Relaxed surfaces of TlTcO4 (I41/a)

Miller indices refer to the conventional cell with roughly a = 5.6 Å, c = 13.2 Å. A slab's termination, or an adsorbate's site, needn't be the most stable one. Unless it was free, the lattice is the bulk crystal's, which may come from another functional.

A (001) slab (16 O, 4 Tc and 4 Tl atoms), relaxed in r2SCAN+rVV10:
24
Lattice="5.7048 0 0 0 5.7048 0 0 0 25.8992" pbc="T T F"
O 0.703 0.227 7.3
O 5.002 2.625 7.3
Tl 2.852 4.279 8.202
Tc 0 1.426 8.286
O 4.465 0.696 9.249
O 1.24 2.156 9.249
O 4.448 3.603 10.343
O 1.257 4.954 10.343
Tc 0 4.279 11.307
Tl 2.852 1.426 11.379
O 0.663 3.045 12.297
O 5.042 5.512 12.297
O 3.515 3.045 13.602
O 2.19 5.512 13.602
Tl 0 1.426 14.52
Tc 2.852 4.279 14.592
O 1.595 3.603 15.557
O 4.109 4.954 15.557
O 1.612 0.696 16.651
O 4.092 2.156 16.651
Tc 2.852 1.426 17.613
Tl 0 4.279 17.697
O 3.555 0.227 18.599
O 2.15 2.625 18.599

A (114) slab (40 O, 10 Tc and 10 Tl atoms), relaxed in r2SCAN+rVV10:
60
Lattice="8.0678 0 0 4.0339 10.2579 0 0 0 28.8693" pbc="T T F"
O 7.477 9.228 7.361
Tl 11.096 8.904 8.919
O 6.599 7.222 9.035
Tc 7.096 8.855 8.961
O 3.823 1.747 9.154
O 5.768 9.84 9.503
O 6.532 1.184 9.706
O 3.242 6.233 9.77
O 8.532 9.048 9.924
Tl 1.13 2.123 10.033
O 5.488 3.761 10.099
Tc 5.137 2.091 10.185
Tl 7.071 5.667 11.258
O 2.609 4.04 11.404
Tc 3.049 5.706 11.378
O 3.708 8.883 11.472
O 4.702 1.656 11.795
O 6.433 8.292 12.025
O 9.837 6.606 12.084
O 7.55 2.969 12.217
O 4.517 5.934 12.26
O 1.428 0.637 12.375
Tc 5.066 9.224 12.481
Tl 9.094 9.227 12.62
Tl 3.02 2.512 13.842
Tc 7.086 2.533 13.812
O 6.732 0.855 13.872
O 7.728 5.713 14.004
O 4.661 8.806 14.091
O 5.692 3.436 14.263
O 2.376 5.129 14.606
O 7.441 10.017 14.778
O 8.407 2.852 14.865
Tl 5.048 6.054 15.027
O 9.403 7.71 14.998
Tc 9.049 6.032 15.057
Tl 11.076 9.596 16.249
Tc 7.035 9.6 16.388
O 6.639 7.929 16.494
O 3.551 2.631 16.609
O 8.585 5.597 16.652
O 1.634 0.274 16.844
O 6.298 1.959 16.785
O 3.366 6.91 17.075
O 8.393 9.94 17.397
Tc 5.018 2.859 17.491
O 5.459 4.525 17.465
Tl 9.064 2.898 17.612
Tc 2.931 6.474 18.685
O 2.579 4.804 18.77
Tl 6.938 6.442 18.836
O 11.638 9.775 18.945
O 4.826 2.332 19.1
O 9.604 7.381 19.164
O 6.334 8.984 19.366
O 4.245 6.818 19.716
O 1.469 1.343 19.835
Tl 9.073 9.919 19.95
Tc 5.006 9.968 19.908
O 4.624 9.596 21.508

A (103) slab (32 O, 8 Tc and 8 Tl atoms), relaxed in r2SCAN+rVV10:
48
Lattice="5.7048 0 0 -2.8524 10.6471 0 0 0 29.5644" pbc="T T F"
O -0.353 5.108 7.354
O 2.985 3.99 8.242
Tc 4.227 5.108 8.608
O 3.547 6.682 8.813
Tl -1.452 9.093 9.275
O 0.692 7.363 9.57
Tl 1.359 2.884 10.057
O -0.681 4.583 10.068
O 5.416 0.447 10.531
O 2.076 5.342 11.02
Tc 1.476 6.958 11.03
O 2.77 8.071 11.313
O 0.091 10.066 11.358
Tc 4.218 0.509 11.754
O 3.58 2.103 11.816
O 0.322 7.081 12.295
O 0.745 2.807 12.746
Tl 4.31 4.704 12.686
O 4.917 0.063 13.259
Tl -1.427 8.876 13.547
O 2.72 6.582 14.122
O 2.101 0.837 14.25
Tc 1.402 2.407 14.285
O 2.617 3.549 14.686
O 0.235 5.467 14.878
Tc 1.45 6.61 15.279
O 0.751 8.179 15.315
O 0.133 2.434 15.442
Tl 4.279 0.14 16.017
O -2.065 8.954 16.305
O 2.107 6.209 16.818
Tl 4.247 4.313 16.878
O 2.53 1.936 17.27
O -0.728 6.914 17.748
Tc -1.366 8.507 17.81
O -0.091 9.597 18.206
O 0.083 0.945 18.252
Tc 1.377 2.058 18.534
O 0.777 3.674 18.544
O 3.142 8.569 19.033
O 3.533 4.434 19.496
Tl 1.493 6.132 19.507
O 2.16 1.653 19.995
Tl 1.452 10.57 20.289
O 5.01 2.334 20.751
Tc 4.33 3.909 20.956
O -0.133 5.026 21.323
O 3.205 3.909 22.21
